Relaxed crystal structures

Ra3Bi2O8 (R-3m), relaxed in r2SCAN:
{"group": "R-3m", "cell": {"a": 6.296, "c": 22.273}, "sites": [["Ra", "3a", 0, 0, 0], ["Ra", "6c", 0, 0, 0.2005], ["Bi", "6c", 0, 0, 0.4063], ["O", "6c", 0, 0, 0.317], ["O", "18h", 0.1603, 0.8397, 0.1026]]}

Sr3Sb2O8 (R-3m), relaxed in r2SCAN:
{"group": "R-3m", "cell": {"a": 5.928, "c": 20.206}, "sites": [["Sr", "3a", 0, 0, 0], ["Sr", "6c", 0, 0, 0.1961], ["Sb", "6c", 0, 0, 0.4047], ["O", "6c", 0, 0, 0.3127], ["O", "18h", 0.1603, 0.8397, 0.1013]]}
